Relaxed point defects in BeSnP2 (I-42d)

Each is one defect in a periodic cell, named by the atoms that it adds and removes. Nearby atoms may have rearranged, and its site needn't be the most stable one. Unless it was free, the lattice is the bulk crystal's, which may come from another functional.

One interstitial F atom (Be12FP24Sn12, charge +1), loosely relaxed in r2SCAN:
49
Lattice="2.7038 -8.1115 -5.4369 2.7038 8.1115 -5.4369 8.1115 -2.7038 5.4369" pbc="T T T"
Be 5.412 -2.694 -8.134
P 4.082 -3.754 -6.765
P 6.753 -1.589 -6.78
P 4.088 1.643 -6.782
Be 2.706 -8.074 -5.422
Sn 5.423 -5.378 -5.401
Be 2.734 -2.679 -5.422
Be 8.079 -2.65 -5.428
Sn 5.389 0.003 -5.44
Sn 5.44 5.388 -5.372
Be 2.929 2.488 -5.171
P 3.784 -6.729 -4.057
P 7.064 -4.031 -4.056
P 12.461 -4.024 -4.057
P 9.207 -1.329 -4.083
P 6.988 1.426 -4.123
P 3.813 -1.35 -4.031
P 3.838 4.046 -3.983
Be 7.988 -0.016 -2.863
Sn 5.407 -8.071 -2.693
Be 2.727 -5.375 -2.701
Be 8.141 -5.394 -2.712
Sn 5.441 -2.694 -2.691
Sn 10.824 -2.671 -2.686
Be 2.75 -0.064 -2.616
Sn 5.426 2.72 -2.64
P 9.052 1.465 -1.763
P 6.783 -1.027 -1.354
P 6.715 4.461 -1.369
P 9.475 -9.701 -1.345
P 6.786 -6.454 -1.346
P 4.071 -4.305 -1.34
P 9.481 -4.311 -1.34
P 1.381 -1.082 -1.264
P 4.072 1.092 -1.299
F 9.842 0.598 -0.483
Sn 8.131 -8.075 0.012
Be 5.437 -5.363 -0.017
Sn 8.164 -2.635 -0.014
Be 5.435 0.026 0.016
Sn 8 2.908 0.054
P 6.494 -3.964 1.319
P 9.76 -6.732 1.377
P 4.343 -1.3 1.382
P 6.529 1.362 1.372
P 9.776 -1.451 1.514
Sn 8.19 -5.253 2.632
Be 5.428 -2.639 2.712
Sn 8.161 0.025 2.753

One interstitial F atom (Be12FP24Sn12, atomic moments summing to 0.5 μB), loosely relaxed in r2SCAN:
49
Lattice="2.7038 -8.1115 -5.4369 2.7038 8.1115 -5.4369 8.1115 -2.7038 5.4369" pbc="T T T"
Be 5.423 -2.685 -8.14
P 4.094 -3.76 -6.769
P 6.724 -1.569 -6.772
P 4.016 1.679 -6.798
Sn 5.346 0.058 -5.455
Be 2.723 -8.086 -5.411
Sn 5.433 -5.387 -5.401
Be 2.739 -2.689 -5.429
Be 8.066 -2.648 -5.445
Sn 5.456 5.386 -5.355
Be 2.796 2.577 -5.181
P 7.067 -4.033 -4.057
P 12.459 -4.037 -4.072
P 9.2 -1.351 -4.104
P 6.998 1.405 -4.129
P 3.796 -6.733 -4.046
P 3.818 -1.363 -4.037
P 3.852 4.058 -3.972
Be 8.01 -0.058 -2.869
Sn 5.418 -8.079 -2.682
Be 2.715 -5.385 -2.694
Be 8.159 -5.399 -2.716
Sn 5.451 -2.693 -2.679
Sn 10.815 -2.682 -2.711
Be 2.771 -0.099 -2.592
Sn 5.455 2.722 -2.646
P 8.916 1.633 -2.013
P 6.802 -1.02 -1.363
P 9.488 -9.705 -1.331
P 6.798 -6.453 -1.344
P 4.076 -4.313 -1.335
P 9.488 -4.309 -1.341
P 4.093 1.088 -1.299
P 6.719 4.461 -1.346
P 1.404 -1.094 -1.247
F 9.677 0.574 -0.263
Sn 8.132 -8.078 0.021
Be 5.452 -5.359 -0.006
Sn 8.188 -2.616 -0.009
Be 5.454 0.027 0.022
Sn 8.056 2.839 -0.005
P 6.534 -3.95 1.31
P 9.775 -6.734 1.371
P 4.362 -1.301 1.394
P 6.554 1.361 1.371
P 9.808 -1.494 1.558
Sn 8.204 -5.265 2.649
Be 5.439 -2.653 2.725
Sn 8.179 0.004 2.744

One interstitial F atom (Be32FP64Sn32, charge -1), relaxed in r2SCAN:
129
Lattice="10.8154 10.8154 0 -10.8154 10.8154 0 0 10.8154 10.8738" pbc="T T T"
Be -0.004 5.416 0.002
Be 5.38 5.421 0.001
Sn -8.095 8.106 0.009
Sn -2.711 8.108 0.005
Sn 2.704 8.107 0
Be -5.414 10.826 0.007
Be -0.008 10.823 0.001
Sn -8.114 13.516 0.009
Sn -2.705 13.503 0.012
Sn 8.103 13.509 0.006
Be 5.402 16.227 0.002
Be -0.069 16.256 0.043
Sn -2.7 18.887 0.03
P 4.332 14.86 1.349
P -1.082 20.352 1.325
P -1.083 4.056 1.351
P -4.337 6.76 1.374
P 1.077 6.76 1.373
P -6.484 9.475 1.356
P -1.083 9.465 1.354
P 4.326 9.467 1.352
P -9.737 12.176 1.374
P -4.344 12.167 1.373
P 1.079 12.156 1.374
P 6.472 12.167 1.374
P -1.083 14.791 1.378
P -6.491 14.87 1.352
P -4.42 17.575 1.371
F -1.507 17.569 1.36
P 1.136 17.572 1.377
Be -0.005 2.713 2.724
Be -5.411 8.125 2.723
Be -0.001 8.12 2.722
Be 5.383 8.115 2.722
Sn -2.711 10.818 2.72
Sn 2.704 10.807 2.717
Sn 8.112 10.818 2.712
Be -5.409 13.532 2.73
Be 0.001 13.493 2.728
Be 5.404 13.524 2.717
Sn -8.11 16.219 2.726
Sn 2.726 16.217 2.723
Sn 8.106 16.217 2.722
Sn -2.692 16.259 2.689
Be -0.058 18.911 2.689
Sn 2.691 21.621 2.731
P -1.357 7.032 4.081
P -4.062 9.191 4.082
P 1.348 9.187 4.084
P -6.769 12.442 4.079
P -1.358 12.435 4.09
P 4.053 12.436 4.082
P -9.47 14.596 4.082
P -4.059 14.595 4.076
P 1.349 14.597 4.08
P 6.751 14.592 4.082
P -6.769 17.848 4.093
P 4.056 17.851 4.088
P -4.053 19.995 4.076
P 1.328 19.99 4.069
P -1.359 23.256 4.085
P -1.363 17.845 4.159
Be -2.711 8.124 5.439
Be 2.697 8.115 5.442
Sn -0.008 10.81 5.444
Be -2.723 13.533 5.436
Be 2.697 13.529 5.437
Be 8.108 13.522 5.436
Sn -5.41 16.205 5.434
Sn 5.401 16.223 5.441
Be 2.689 18.941 5.434
Sn -5.407 21.618 5.435
Sn -0.004 21.622 5.437
Sn 5.396 21.632 5.442
Be 2.696 24.344 5.443
Sn -0.005 27.035 5.445
Sn -0.005 16.218 5.456
Be -2.711 18.935 5.468
P -1.635 9.47 6.808
P -3.788 12.172 6.787
P 1.623 12.167 6.79
P -7.046 14.875 6.815
P -1.633 14.866 6.813
P 3.778 14.869 6.811
P -9.189 17.577 6.787
P -3.794 17.572 6.796
P 1.629 17.575 6.793
P 7.022 17.581 6.783
P -7.039 20.279 6.811
P -1.633 20.287 6.821
P 3.77 20.279 6.806
P -3.788 22.982 6.789
P 1.616 22.985 6.79
P -1.634 25.676 6.799
Be 8.104 16.229 8.127
Sn 10.808 18.922 8.146
Be 2.697 10.819 8.163
Sn -0.007 13.515 8.157
Be -2.709 16.229 8.159
Be 2.7 16.234 8.156
Sn -5.416 18.916 8.16
Sn -0.002 18.922 8.156
Sn 5.407 18.937 8.165
Be -2.706 21.641 8.16
Be 2.698 21.641 8.156
Be 8.094 21.639 8.159
Sn -5.406 24.334 8.166
Sn -0.004 24.336 8.165
Sn 5.396 24.328 8.157
Be 2.689 27.042 8.166
P -1.369 28.115 9.44
P -1.359 11.895 9.51
P -4.061 15.139 9.518
P 1.349 15.142 9.517
P -6.762 17.294 9.515
P -1.357 17.298 9.519
P 4.046 17.298 9.505
P -9.468 20.546 9.523
P -4.064 20.551 9.517
P 1.347 20.55 9.519
P 6.754 20.557 9.518
P -6.765 22.706 9.519
P -1.36 22.702 9.512
P 4.043 22.708 9.521
P -4.053 25.962 9.523
P 1.324 25.974 9.534
Be -0.002 10.856 10.871
Be 5.401 21.639 10.867
Sn 2.687 24.338 10.871
